Relaxed structures from a DFT study of Mg substituting for Si at the Σ11 (113)[1-10] symmetric tilt grain boundary in fluorite CoSi2

They can include metastable forms and reference structures, such as a clean host or a free molecule. Learned potentials proposed many of the starting structures, and made any amorphous part.

A periodic cell (Co60MgSi119), relaxed in r2SCAN with the first 26 atoms held:
180
Lattice="9.3966 6.233 0 -5.638 6.233 0 0 0 24.167" pbc="T T T"
Si -1.751 3.025 0.036
Si 1.753 2.995 0.038
Si 3.632 9.229 0.038
Si 0.128 9.258 0.036
Si -3.774 4.719 1.103
Si 3.744 4.719 1.103
Si 0.012 4.784 1.135
Si 1.891 11.017 1.135
Si -1.89 6.442 1.382
Si 5.627 6.442 1.382
Si 0.009 0.153 1.489
Si 1.889 6.386 1.489
Si 1.903 6.186 22.574
Si 3.783 12.419 22.574
Si -1.891 6.326 22.694
Si 5.626 6.326 22.694
Co -0.003 2.228 22.853
Co 1.876 8.461 22.853
Si -3.765 4.527 23.04
Si 3.752 4.527 23.04
Si -0.001 4.692 23.037
Si 1.878 10.925 23.037
Co -3.831 6.83 24.094
Co 3.687 6.83 24.094
Co 0.06 6.886 24.142
Co 7.578 6.886 24.142
Co -1.873 4.114 2.032
Co 5.645 4.113 2.033
Co 1.869 4.049 2.055
Co 3.749 10.282 2.054
Si 1.882 1.77 2.285
Si 0 8.036 2.283
Si 3.761 8.002 2.283
Si 7.516 8.037 2.283
Si -0.013 3.502 3.294
Si 3.768 3.5 3.277
Si 1.869 9.734 3.29
Si 5.647 9.735 3.278
Co -1.874 7.45 3.447
Co 5.642 7.452 3.448
Co -0.004 1.223 3.478
Co 1.878 7.454 3.478
Si 1.877 5.202 4.046
Si 3.759 11.437 4.045
Si -1.877 5.21 4.053
Si 5.641 5.211 4.051
Si -3.753 6.896 4.718
Si -0.005 6.904 4.738
Si 3.766 6.894 4.723
Si 7.511 6.906 4.741
Co 3.76 4.645 5.25
Co -3.757 4.65 5.252
Co -0.004 4.652 5.265
Co 1.881 10.885 5.258
Si -1.871 8.57 5.543
Si 1.882 8.578 5.544
Si 5.641 8.573 5.539
Si -0.007 2.345 5.55
Si -1.887 4.088 6.449
Si 1.88 4.077 6.425
Si 5.639 4.084 6.435
Si 3.762 10.315 6.434
Co 1.878 1.766 6.714
Co 0.009 8.017 6.747
Co 3.762 8.006 6.721
Co 7.51 8.019 6.754
Si 3.757 5.759 7.242
Si 7.537 5.765 7.244
Si -3.773 5.758 7.254
Si 0 5.767 7.251
Si 1.887 7.449 7.944
Si 0.003 1.22 7.951
Si -1.882 7.468 7.956
Si 5.632 7.453 7.953
Co -1.9 5.221 8.513
Co 1.88 5.212 8.501
Co 5.653 5.222 8.488
Co 3.758 11.426 8.523
Si -1.926 2.923 8.728
Si 1.888 2.911 8.663
Si 3.767 9.11 8.676
Si 0.043 9.158 8.716
Si -3.683 4.63 9.746
Si -0.063 4.625 9.652
Si 3.844 4.644 9.683
Si 1.802 10.859 9.687
Co -0.069 2.381 9.947
Co -1.786 8.627 9.948
Co 5.593 8.533 10.017
Co 1.928 8.572 9.997
Si 1.858 6.299 10.493
Si 9.254 6.283 10.527
Si 5.645 6.17 10.599
Si -1.757 6.104 10.661
Mg 1.918 1.421 10.794
Co 1.885 4.023 10.752
Co 3.759 10.246 10.786
Si 3.758 7.788 10.963
Si 0.025 7.978 10.961
Si 7.495 7.995 10.972
Co 0.109 5.633 12.044
Co 7.541 5.622 12.029
Si 0.177 3.233 12.101
Si 3.605 3.224 12.093
Co 3.687 5.607 12.06
Si 5.512 9.429 12.141
Si 1.982 9.472 12.129
Co -3.827 5.548 12.185
Si 0.015 7.74 13.191
Si 3.744 7.692 13.229
Si 7.524 7.733 13.198
Si 1.859 1.404 13.272
Si -1.853 6.006 13.472
Si 5.633 6.022 13.476
Si 1.875 6.086 13.59
Si 3.723 12.29 13.575
Co 0.008 2.17 14.136
Co -1.892 8.346 14.103
Co 5.627 8.341 14.137
Co 1.885 8.421 14.148
Si 3.754 4.428 14.35
Si -3.761 4.425 14.39
Si 0.005 4.456 14.357
Si 1.864 10.696 14.387
Si -1.889 2.739 15.36
Si 1.89 2.731 15.379
Si -0.018 8.972 15.36
Si 3.767 8.975 15.384
Co -1.872 5.013 15.546
Co 5.617 5.017 15.542
Co 1.885 5.011 15.571
Co 3.749 11.246 15.583
Si 0.003 1.036 16.137
Si -1.883 7.263 16.135
Si 1.879 7.269 16.138
Si 5.632 7.26 16.153
Si -3.751 5.571 16.823
Si -0.001 5.584 16.808
Si 3.759 5.572 16.837
Si 7.5 5.584 16.811
Co -0.005 7.836 17.335
Co 7.517 7.836 17.338
Co 1.883 1.594 17.352
Co 3.757 7.828 17.354
Si -1.884 3.909 17.639
Si 1.885 3.901 17.644
Si 5.627 3.909 17.636
Si 3.759 10.135 17.65
Si 0.001 2.18 18.517
Si -1.878 8.406 18.53
Si 1.874 8.414 18.517
Si 5.64 8.408 18.528
Co 0.001 4.49 18.813
Co 1.873 10.724 18.814
Co -3.758 4.474 18.851
Co 3.759 4.471 18.857
Si -3.767 6.73 19.343
Si 0.006 6.734 19.334
Si 3.749 6.729 19.344
Si 7.524 6.735 19.336
Si -1.872 5.047 20.038
Si 1.874 5.047 20.038
Si 5.642 5.048 20.043
Si 3.751 11.281 20.035
Co -0.002 1.064 20.594
Co -1.876 7.284 20.593
Co 1.877 7.298 20.593
Co 5.64 7.287 20.592
Si 3.764 3.34 20.83
Si -0.006 3.38 20.762
Si 1.87 9.614 20.762
Si 5.643 9.576 20.828
Si 1.95 1.622 21.764
Si -0.079 7.876 21.785
Si 3.83 7.855 21.766
Si 7.438 7.877 21.784
Co 1.85 3.907 22.083
Co -1.854 3.959 22.096
Co 5.662 3.958 22.098
Co 3.729 10.141 22.081

A periodic cell (Co60MgSi119), relaxed in r2SCAN with the first 26 atoms held:
180
Lattice="9.3966 6.233 0 -5.638 6.233 0 0 0 24.167" pbc="T T T"
Si -1.751 3.025 0.036
Si 1.753 2.995 0.038
Si 3.632 9.229 0.038
Si 0.128 9.258 0.036
Si -3.774 4.719 1.103
Si 3.744 4.719 1.103
Si 0.012 4.784 1.135
Si 1.891 11.017 1.135
Si -1.89 6.442 1.382
Si 5.627 6.442 1.382
Si 0.009 0.153 1.489
Si 1.889 6.386 1.489
Si 1.903 6.186 22.574
Si 3.783 12.419 22.574
Si -1.891 6.326 22.694
Si 5.626 6.326 22.694
Co -0.003 2.228 22.853
Co 1.876 8.461 22.853
Si -3.765 4.527 23.04
Si 3.752 4.527 23.04
Si -0.001 4.692 23.037
Si 1.878 10.925 23.037
Co -3.831 6.83 24.094
Co 3.687 6.83 24.094
Co 0.06 6.886 24.142
Co 7.578 6.886 24.142
Co -1.873 4.11 2.029
Co 5.644 4.109 2.03
Co 1.869 4.045 2.051
Co 3.75 10.279 2.052
Si 1.88 1.767 2.286
Si 0 8.032 2.283
Si 3.763 8 2.287
Si 7.515 8.033 2.285
Si -0.013 3.492 3.286
Si 3.766 3.489 3.267
Si 1.868 9.723 3.283
Si 5.648 9.724 3.274
Co -1.876 7.444 3.447
Co -0.005 1.216 3.481
Co 1.878 7.448 3.479
Co 5.642 7.445 3.452
Si -1.879 5.202 4.048
Si 1.872 5.196 4.041
Si 5.639 5.203 4.049
Si 3.761 11.429 4.043
Si -3.755 6.885 4.719
Si -0.006 6.892 4.732
Si 3.766 6.884 4.725
Si 7.51 6.895 4.747
Co -3.755 4.634 5.245
Co 3.753 4.633 5.235
Co 1.883 10.87 5.245
Co -0.006 4.639 5.253
Si -0.01 2.335 5.55
Si -1.875 8.56 5.537
Si 1.878 8.565 5.549
Si 5.64 8.558 5.553
Si 5.633 4.048 6.403
Si -1.883 4.074 6.44
Si 1.877 4.065 6.421
Si 3.762 10.297 6.422
Co 1.878 1.76 6.717
Co -0.001 7.99 6.748
Co 3.758 7.986 6.728
Co 7.512 8.008 6.764
Si 0.009 5.743 7.242
Si 3.748 5.738 7.238
Si -3.761 5.75 7.237
Si 7.523 5.751 7.235
Si 0 1.209 7.944
Si -1.887 7.442 7.939
Si 1.884 7.424 7.945
Si 5.632 7.424 8.001
Co 5.633 5.135 8.412
Co -1.873 5.22 8.495
Co 1.866 5.178 8.499
Co 3.771 11.432 8.49
Si -1.887 2.927 8.726
Si 1.887 2.866 8.672
Si -0.013 9.114 8.731
Si 3.764 9.112 8.669
Si 1.832 10.828 9.593
Si -0.077 4.639 9.679
Si 3.817 4.584 9.654
Si -3.681 4.668 9.695
Co 0.025 2.35 9.984
Co -1.915 8.502 10.008
Co 1.906 8.563 9.985
Co 5.619 8.649 9.991
Si 1.875 6.289 10.499
Si 9.315 6.312 10.492
Si -1.869 6.163 10.621
Mg 5.684 6.104 10.739
Co 1.858 4.005 10.761
Co 3.764 10.275 10.761
Si 1.863 1.551 10.945
Si 3.765 7.831 10.937
Si 0.007 7.952 10.951
Si 7.519 8.048 10.961
Co 0.055 5.648 12.02
Si 3.621 3.231 12.115
Si 0.097 3.258 12.123
Co -3.827 5.618 12.08
Co 3.561 5.571 12.145
Si 2.036 9.484 12.127
Si 5.497 9.468 12.123
Co 7.738 5.613 12.166
Si 1.865 1.491 13.217
Si 3.741 7.686 13.218
Si 7.536 7.743 13.197
Si 0.013 7.778 13.185
Si -1.876 6.05 13.473
Si 5.65 6.016 13.495
Si 1.837 6.118 13.621
Si 3.79 12.357 13.651
Co -1.887 8.377 14.118
Co 5.628 8.378 14.117
Co 0.014 2.221 14.157
Co 1.884 8.441 14.155
Si -3.755 4.451 14.382
Si -0.009 4.495 14.379
Si 3.744 4.456 14.385
Si 1.898 10.722 14.393
Si -1.893 2.76 15.362
Si 1.898 2.766 15.387
Si -0.015 8.996 15.365
Si 3.77 8.993 15.38
Co -1.886 5.044 15.546
Co 1.869 5.038 15.599
Co 5.631 5.037 15.557
Co 3.78 11.267 15.612
Si 0.001 1.059 16.143
Si -1.881 7.288 16.142
Si 1.881 7.292 16.144
Si 5.636 7.284 16.14
Si -0.015 5.605 16.823
Si 3.763 5.586 16.841
Si 7.512 5.6 16.817
Si -3.741 5.592 16.852
Co -0.002 7.856 17.342
Co 7.514 7.853 17.34
Co 1.884 1.614 17.353
Co 3.762 7.841 17.353
Si -1.885 3.926 17.638
Si 5.632 3.927 17.643
Si 1.883 3.917 17.656
Si 3.767 10.143 17.659
Si -0.001 2.191 18.52
Si -1.876 8.419 18.533
Si 1.88 8.424 18.52
Si 5.641 8.417 18.532
Co -0.004 4.501 18.82
Co 1.88 10.733 18.819
Co -3.752 4.481 18.864
Co 3.76 4.482 18.861
Si -3.766 6.739 19.343
Si 0.007 6.745 19.336
Si 3.752 6.738 19.344
Si 7.525 6.743 19.334
Si -1.872 5.054 20.049
Si 1.873 5.054 20.042
Si 5.645 5.053 20.044
Si 3.756 11.286 20.041
Co -0.001 1.069 20.593
Co -1.876 7.291 20.595
Co 1.879 7.302 20.594
Co 5.641 7.289 20.594
Si 3.765 3.346 20.831
Si -0.008 3.385 20.765
Si 1.872 9.618 20.764
Si 5.645 9.578 20.832
Si 1.951 1.624 21.768
Si -0.079 7.879 21.785
Si 3.831 7.856 21.768
Si 7.438 7.878 21.786
Co 1.85 3.908 22.083
Co -1.854 3.959 22.1
Co 5.663 3.96 22.098
Co 3.729 10.141 22.083

A periodic cell (Co60MgSi119), relaxed in r2SCAN with the first 26 atoms held:
180
Lattice="9.3966 6.233 0 -5.638 6.233 0 0 0 24.167" pbc="T T T"
Si -1.751 3.025 0.036
Si 1.753 2.995 0.038
Si 3.632 9.229 0.038
Si 0.128 9.258 0.036
Si -3.774 4.719 1.103
Si 3.744 4.719 1.103
Si 0.012 4.784 1.135
Si 1.891 11.017 1.135
Si -1.89 6.442 1.382
Si 5.627 6.442 1.382
Si 0.009 0.153 1.489
Si 1.889 6.386 1.489
Si 1.903 6.186 22.574
Si 3.783 12.419 22.574
Si -1.891 6.326 22.694
Si 5.626 6.326 22.694
Co -0.003 2.228 22.853
Co 1.876 8.461 22.853
Si -3.765 4.527 23.04
Si 3.752 4.527 23.04
Si -0.001 4.692 23.037
Si 1.878 10.925 23.037
Co -3.831 6.83 24.094
Co 3.687 6.83 24.094
Co 0.06 6.886 24.142
Co 7.578 6.886 24.142
Co -1.872 4.11 2.029
Co 5.644 4.11 2.03
Co 1.869 4.045 2.052
Co 3.749 10.279 2.054
Si 1.882 1.766 2.282
Si -0.001 8.034 2.281
Si 3.764 8.001 2.283
Si 7.519 8.034 2.281
Si -0.012 3.493 3.287
Si 3.768 3.492 3.27
Si 1.867 9.728 3.287
Si 5.649 9.725 3.27
Co -1.876 7.445 3.443
Co 5.645 7.444 3.444
Co -0.002 1.216 3.478
Co 1.878 7.451 3.475
Si -1.874 5.204 4.047
Si 1.879 5.196 4.04
Si 5.642 5.204 4.048
Si 3.759 11.43 4.044
Si -3.752 6.883 4.715
Si -0.007 6.894 4.729
Si 3.768 6.881 4.707
Si 7.513 6.898 4.741
Co -3.751 4.635 5.242
Co 3.761 4.633 5.241
Co 0.001 4.642 5.256
Co 1.877 10.877 5.257
Si -0.004 2.334 5.547
Si -1.876 8.561 5.532
Si 1.874 8.569 5.541
Si 5.649 8.561 5.532
Si -1.878 4.075 6.435
Si 1.884 4.06 6.42
Si 5.635 4.067 6.436
Si 3.763 10.295 6.414
Co 1.883 1.754 6.714
Co -0.009 7.999 6.74
Co 3.768 7.98 6.698
Co 7.514 8.01 6.755
Si -3.761 5.747 7.233
Si 0.013 5.743 7.247
Si 3.759 5.737 7.237
Si 7.519 5.751 7.25
Si 0.003 1.208 7.939
Si -1.882 7.437 7.946
Si 1.886 7.405 7.887
Si 5.633 7.436 7.952
Co -1.875 5.204 8.499
Co 1.894 5.166 8.499
Co 5.634 5.2 8.5
Co 3.759 11.431 8.474
Si 3.77 9.104 8.645
Si -1.882 2.91 8.728
Si 1.899 2.859 8.666
Si -0.015 9.136 8.725
Si -3.68 4.62 9.666
Si -0.065 4.64 9.675
Si 3.855 4.599 9.711
Si 1.814 10.844 9.683
Co 1.901 8.503 9.858
Co 0.037 2.364 9.972
Co -1.907 8.513 10.014
Co 5.61 8.55 9.993
Si -0.035 0.084 10.464
Si 1.882 6.287 10.494
Si -1.874 6.153 10.613
Si 5.643 6.202 10.589
Co 3.806 10.263 10.7
Co 1.887 4.013 10.761
Si 1.869 1.56 10.949
Si 0.016 7.887 10.922
Si 7.523 8.005 10.939
Si 3.731 7.851 10.958
Co 7.595 5.853 11.932
Co 0.064 5.631 12.007
Si 0.089 3.246 12.114
Si 3.633 3.226 12.116
Co -3.81 5.611 12.059
Co 3.7 5.604 12.059
Si 5.531 9.476 12.113
Mg 1.765 9.551 12.125
Si 1.85 1.465 13.221
Si 0.032 7.734 13.199
Si 3.722 7.713 13.241
Si 7.526 7.805 13.191
Si -1.872 6.042 13.458
Si 5.66 6.053 13.472
Si 1.872 6.079 13.569
Si 3.715 12.319 13.555
Co -1.891 8.371 14.105
Co 5.623 8.396 14.124
Co 0.006 2.213 14.152
Co 1.872 8.335 14.287
Si -3.768 4.469 14.367
Si -0.002 4.489 14.367
Si 3.765 4.454 14.365
Si 1.876 10.648 14.497
Si 1.895 2.749 15.379
Si -1.894 2.763 15.367
Si -0.041 8.989 15.382
Si 3.773 8.991 15.399
Co -1.884 5.046 15.531
Co 1.884 5.02 15.577
Co 5.615 5.05 15.565
Co 3.766 11.281 15.586
Si -0.001 1.064 16.14
Si -1.885 7.286 16.141
Si 5.631 7.293 16.145
Si 1.877 7.25 16.224
Si -3.751 5.592 16.835
Si -0.013 5.593 16.813
Si 7.505 5.61 16.821
Si 3.76 5.586 16.85
Co 7.514 7.858 17.341
Co 1.881 1.612 17.354
Co -0.017 7.846 17.362
Co 3.764 7.844 17.377
Si -1.887 3.931 17.634
Si 1.883 3.914 17.651
Si 5.624 3.923 17.65
Si 3.768 10.155 17.653
Si -0.001 2.189 18.52
Si -1.886 8.419 18.542
Si 1.873 8.428 18.532
Si 5.645 8.42 18.539
Co -0.005 4.5 18.816
Co 1.878 10.736 18.814
Co -3.753 4.486 18.858
Co 3.754 4.482 18.867
Si -3.767 6.739 19.343
Si 0.002 6.74 19.349
Si 7.524 6.746 19.337
Si 3.752 6.736 19.357
Si -1.873 5.054 20.047
Si 1.869 5.053 20.045
Si 5.644 5.055 20.046
Si 3.754 11.288 20.039
Co -0.001 1.07 20.595
Co -1.88 7.29 20.6
Co 1.876 7.303 20.598
Co 5.643 7.291 20.599
Si 3.762 3.346 20.834
Si -0.008 3.386 20.763
Si 1.871 9.621 20.765
Si 5.645 9.581 20.831
Si 1.949 1.623 21.771
Si -0.082 7.88 21.789
Si 3.83 7.857 21.769
Si 7.439 7.879 21.788
Co 1.849 3.907 22.085
Co -1.854 3.96 22.099
Co 5.662 3.96 22.098
Co 3.729 10.142 22.082

A slab (Co60MgSi119, net moment 1.2 μB), relaxed in r2SCAN with the first 26 atoms held:
180
Lattice="9.3966 6.233 0 -5.638 6.233 0 0 0 36.9" pbc="T T F"
Si 1.898 6.158 16.86
Si 3.777 12.391 16.86
Si -1.894 6.297 16.988
Si 5.623 6.297 16.988
Co -0.006 2.196 17.152
Co 1.874 8.429 17.152
Si -3.769 4.502 17.34
Si 3.748 4.502 17.34
Si -0.004 4.662 17.339
Si 1.875 10.895 17.339
Co -3.834 6.801 18.39
Co 3.683 6.801 18.39
Co 0.057 6.857 18.439
Co 7.574 6.857 18.439
Si -1.757 2.994 18.504
Si 1.75 2.966 18.503
Si 0.123 9.226 18.504
Si 3.63 9.199 18.503
Si -3.775 4.689 19.567
Si 3.742 4.689 19.567
Si 0.009 4.753 19.599
Si 1.889 10.986 19.599
Si -1.894 6.41 19.857
Si 5.624 6.41 19.857
Si 0.006 0.122 19.954
Si 1.886 6.355 19.954
Si -0.031 3.158 6.484
Mg 5.508 3.857 6.705
Co -0.002 5.4 6.878
Co 7.55 5.611 6.916
Si 1.755 1.666 7.285
Si -0.001 7.578 7.314
Si 7.623 7.85 7.288
Si 3.751 7.858 7.352
Si 1.896 6.096 7.935
Si 5.692 6.18 7.944
Si -1.866 6.095 7.966
Si -5.567 6.155 7.979
Co -1.887 8.4 8.24
Co 1.846 8.424 8.281
Co 5.634 8.401 8.313
Co 0.011 2.155 8.642
Si -3.78 4.396 8.741
Si 0 4.384 8.834
Si 3.719 4.407 8.757
Si 1.922 10.663 8.793
Si -1.931 2.732 9.627
Si 1.939 2.747 9.63
Si -0.02 8.95 9.581
Si 3.749 8.971 9.593
Co 5.607 4.993 9.916
Co -1.924 5.017 9.951
Co 1.907 5.031 9.966
Co 3.785 11.212 9.995
Si -1.883 7.289 10.332
Si 1.87 7.294 10.33
Si 5.628 7.273 10.359
Si -0.008 0.967 10.496
Si -0.011 5.583 11.131
Si 7.493 5.563 11.133
Si -3.756 5.568 11.197
Si 3.769 5.577 11.176
Co 1.909 1.596 11.617
Co -0.006 7.833 11.567
Co 3.745 7.827 11.58
Co 7.48 7.813 11.621
Si -1.897 3.869 11.977
Si 1.889 3.878 11.976
Si 5.629 3.879 11.959
Si 3.762 10.099 11.988
Si -0.007 2.163 12.799
Si -1.862 8.396 12.818
Si 1.867 8.393 12.789
Si 5.614 8.388 12.82
Co -0.005 4.468 13.119
Co 1.87 10.7 13.128
Co -3.762 4.444 13.19
Co 3.76 4.452 13.176
Si -3.762 6.711 13.622
Si 0.005 6.723 13.593
Si 3.745 6.72 13.603
Si 7.514 6.713 13.628
Si -1.874 5.028 14.348
Si 1.869 5.03 14.338
Si 5.639 5.027 14.349
Si 3.744 11.259 14.347
Co -0.003 1.047 14.877
Co -1.875 7.265 14.878
Co 1.873 7.28 14.873
Co 5.629 7.262 14.883
Si 3.764 3.314 15.135
Si -0.01 3.356 15.063
Si 5.639 9.542 15.142
Si 1.869 9.585 15.063
Si 1.949 1.594 16.058
Si -0.08 7.848 16.075
Si 3.821 7.827 16.058
Si 7.433 7.85 16.073
Co -1.856 3.929 16.4
Co 1.846 3.879 16.38
Co 5.66 3.929 16.401
Co 3.724 10.112 16.386
Co 1.869 4.016 20.518
Co -1.876 4.078 20.499
Co 5.641 4.078 20.499
Co 3.749 10.249 20.518
Si 1.879 1.738 20.76
Si -0.006 8 20.758
Si 3.758 7.971 20.759
Si 7.511 8 20.758
Si -0.013 3.453 21.746
Si 3.764 3.459 21.744
Si 1.867 9.687 21.746
Si 5.644 9.692 21.745
Co -0.004 1.18 21.95
Co -1.882 7.415 21.93
Co 1.876 7.413 21.949
Co 5.636 7.415 21.93
Si -1.887 5.171 22.521
Si 1.877 5.164 22.509
Si 5.63 5.171 22.52
Si 3.756 11.397 22.509
Si -3.757 6.849 23.203
Si 3.76 6.849 23.203
Si -0.006 6.862 23.22
Si 7.511 6.861 23.221
Co -3.765 4.594 23.724
Co -0.001 4.602 23.704
Co 3.753 4.593 23.724
Co 1.878 10.835 23.704
Si -0.01 2.302 24.013
Si -1.891 8.521 24.03
Si 1.87 8.535 24.013
Si 5.626 8.521 24.03
Si -1.874 4.027 24.89
Si 1.869 4.009 24.887
Si 5.643 4.028 24.89
Si 3.748 10.242 24.887
Co 1.844 1.705 25.225
Co 3.723 7.938 25.224
Co 0.012 7.976 25.238
Co 7.529 7.976 25.238
Si -3.77 5.705 25.712
Si 0.033 5.728 25.676
Si 3.747 5.705 25.711
Si 7.55 5.729 25.675
Si -1.886 7.408 26.418
Si 5.632 7.408 26.418
Si -0.024 1.167 26.505
Si 1.856 7.4 26.505
Co 1.842 5.125 26.946
Co -1.815 5.177 26.904
Co 5.703 5.177 26.904
Co 3.721 11.359 26.947
Si 1.809 2.824 27.176
Si -1.876 2.875 27.232
Si 0.004 9.108 27.232
Si 3.688 9.057 27.176
Si -3.681 4.612 28.012
Si 3.837 4.612 28.012
Si -0.067 4.551 28.167
Si 1.812 10.784 28.167
Co -1.944 8.599 28.337
Co 5.573 8.599 28.337
Co -0.043 2.299 28.575
Co 1.837 8.532 28.575
Si 0.011 0.06 28.933
Si -1.861 6.331 28.938
Si 1.89 6.293 28.933
Si 5.656 6.331 28.938
Co 1.913 3.967 29.23
Co 3.792 10.2 29.23
Si 1.911 1.694 29.65
Si 3.791 7.927 29.65
Si -0.124 8.047 29.569
Si 7.393 8.046 29.569
Co -3.761 5.687 29.964
Co 3.756 5.687 29.964
Si 3.923 3.505 30.415
Si 5.803 9.738 30.415

A slab (Co60MgSi119, net moment 1.2 μB), relaxed in r2SCAN with the first 26 atoms held:
180
Lattice="9.3966 6.233 0 -5.638 6.233 0 0 0 36.9" pbc="T T F"
Si 1.898 6.158 16.86
Si 3.777 12.391 16.86
Si -1.894 6.297 16.988
Si 5.623 6.297 16.988
Co -0.006 2.196 17.152
Co 1.874 8.429 17.152
Si -3.769 4.502 17.34
Si 3.748 4.502 17.34
Si -0.004 4.662 17.339
Si 1.875 10.895 17.339
Co -3.834 6.801 18.39
Co 3.683 6.801 18.39
Co 0.057 6.857 18.439
Co 7.574 6.857 18.439
Si -1.757 2.994 18.504
Si 1.75 2.966 18.503
Si 0.123 9.226 18.504
Si 3.63 9.199 18.503
Si -3.775 4.689 19.567
Si 3.742 4.689 19.567
Si 0.009 4.753 19.599
Si 1.889 10.986 19.599
Si -1.894 6.41 19.857
Si 5.624 6.41 19.857
Si 0.006 0.122 19.954
Si 1.886 6.355 19.954
Si -0.305 3.452 6.489
Si 1.876 9.533 6.492
Mg 1.914 1.67 6.836
Co 7.49 5.571 6.829
Co -0.029 5.656 6.822
Si 0.113 7.945 7.215
Si 7.514 7.865 7.178
Si 3.64 7.972 7.271
Si -1.833 6.138 8.016
Si 1.866 6.219 7.958
Si 5.675 6.155 7.98
Si 3.672 12.395 8.022
Co 5.598 8.408 8.282
Co 0.01 2.192 8.372
Co -1.815 8.384 8.357
Co 1.878 8.461 8.598
Si -3.776 4.441 8.688
Si 3.738 4.38 8.693
Si 0.002 4.464 8.753
Si 1.88 10.701 8.787
Si -1.902 2.722 9.549
Si 1.902 2.706 9.578
Si -0.04 8.975 9.642
Si 3.8 8.987 9.639
Co -1.906 4.983 9.949
Co 1.893 4.998 9.918
Co 5.586 5.029 9.923
Co 3.773 11.249 9.978
Si 5.629 7.299 10.337
Si 0.009 1.052 10.375
Si -1.889 7.265 10.367
Si 1.871 7.233 10.452
Si -0.012 5.569 11.128
Si 7.493 5.583 11.132
Si -3.756 5.57 11.174
Si 3.742 5.569 11.165
Co 1.883 1.597 11.607
Co -0.025 7.813 11.625
Co 3.778 7.824 11.62
Co 7.504 7.831 11.567
Si 1.883 3.874 11.941
Si -1.895 3.872 11.968
Si 5.62 3.875 11.962
Si 3.772 10.11 11.982
Si -0.011 2.162 12.787
Si -1.889 8.392 12.827
Si 1.872 8.392 12.803
Si 5.649 8.395 12.819
Co -0.001 4.464 13.117
Co 1.869 10.699 13.115
Co -3.759 4.45 13.187
Co 3.751 4.45 13.169
Si -3.769 6.714 13.61
Si 0 6.711 13.627
Si 3.752 6.71 13.62
Si 7.521 6.721 13.592
Si -1.872 5.025 14.348
Si 1.867 5.024 14.339
Si 5.637 5.024 14.343
Si 3.743 11.26 14.341
Co -0.009 1.047 14.872
Co -1.884 7.262 14.887
Co 1.877 7.278 14.879
Co 5.642 7.26 14.876
Si 3.759 3.314 15.132
Si -0.01 3.355 15.06
Si 5.642 9.544 15.137
Si 1.87 9.589 15.062
Si 1.942 1.593 16.056
Si 3.828 7.827 16.056
Si 7.437 7.849 16.072
Si -0.082 7.851 16.074
Co -1.856 3.928 16.4
Co 1.845 3.88 16.382
Co 5.661 3.93 16.397
Co 3.725 10.112 16.382
Co 1.869 4.016 20.518
Co -1.877 4.078 20.499
Co 5.641 4.079 20.499
Co 3.748 10.249 20.518
Si 1.879 1.738 20.759
Si -0.006 8 20.758
Si 3.758 7.971 20.759
Si 7.511 8 20.757
Si -0.013 3.454 21.746
Si 3.764 3.46 21.745
Si 1.866 9.687 21.746
Si 5.643 9.693 21.745
Co -0.004 1.18 21.95
Co -1.881 7.415 21.93
Co 1.876 7.414 21.95
Co 5.636 7.415 21.93
Si -1.888 5.171 22.521
Si 1.877 5.164 22.509
Si 5.63 5.171 22.52
Si 3.756 11.397 22.509
Si -3.757 6.849 23.203
Si 3.76 6.849 23.203
Si -0.006 6.862 23.22
Si 7.511 6.862 23.22
Co -3.765 4.594 23.724
Co -0.001 4.602 23.704
Co 3.752 4.594 23.724
Co 1.878 10.835 23.704
Si -0.01 2.302 24.013
Si -1.891 8.522 24.029
Si 1.87 8.535 24.013
Si 5.626 8.522 24.03
Si -1.874 4.028 24.89
Si 1.869 4.01 24.887
Si 5.643 4.028 24.89
Si 3.748 10.243 24.887
Co 1.844 1.705 25.224
Co 3.723 7.938 25.224
Co 0.012 7.976 25.238
Co 7.529 7.976 25.238
Si -3.77 5.706 25.711
Si 0.033 5.729 25.675
Si 3.747 5.706 25.711
Si 7.55 5.729 25.675
Si -1.886 7.408 26.418
Si 5.631 7.408 26.418
Si -0.024 1.168 26.505
Si 1.855 7.401 26.505
Co 1.842 5.126 26.947
Co -1.815 5.177 26.904
Co 5.702 5.177 26.904
Co 3.721 11.359 26.947
Si 1.808 2.825 27.175
Si -1.876 2.876 27.232
Si 0.004 9.109 27.232
Si 3.687 9.058 27.175
Si -3.681 4.613 28.012
Si 3.836 4.613 28.012
Si -0.067 4.551 28.167
Si 1.812 10.784 28.167
Co -1.944 8.6 28.337
Co 5.573 8.6 28.337
Co -0.043 2.299 28.575
Co 1.836 8.533 28.575
Si 0.01 0.061 28.934
Si -1.861 6.332 28.938
Si 1.89 6.294 28.934
Si 5.656 6.332 28.938
Co 1.913 3.968 29.229
Co 3.793 10.201 29.229
Si 1.911 1.695 29.65
Si 3.79 7.928 29.65
Si -0.124 8.047 29.569
Si 7.393 8.047 29.57
Co -3.761 5.688 29.964
Co 3.756 5.688 29.964
Si 3.923 3.505 30.415
Si 5.803 9.739 30.415
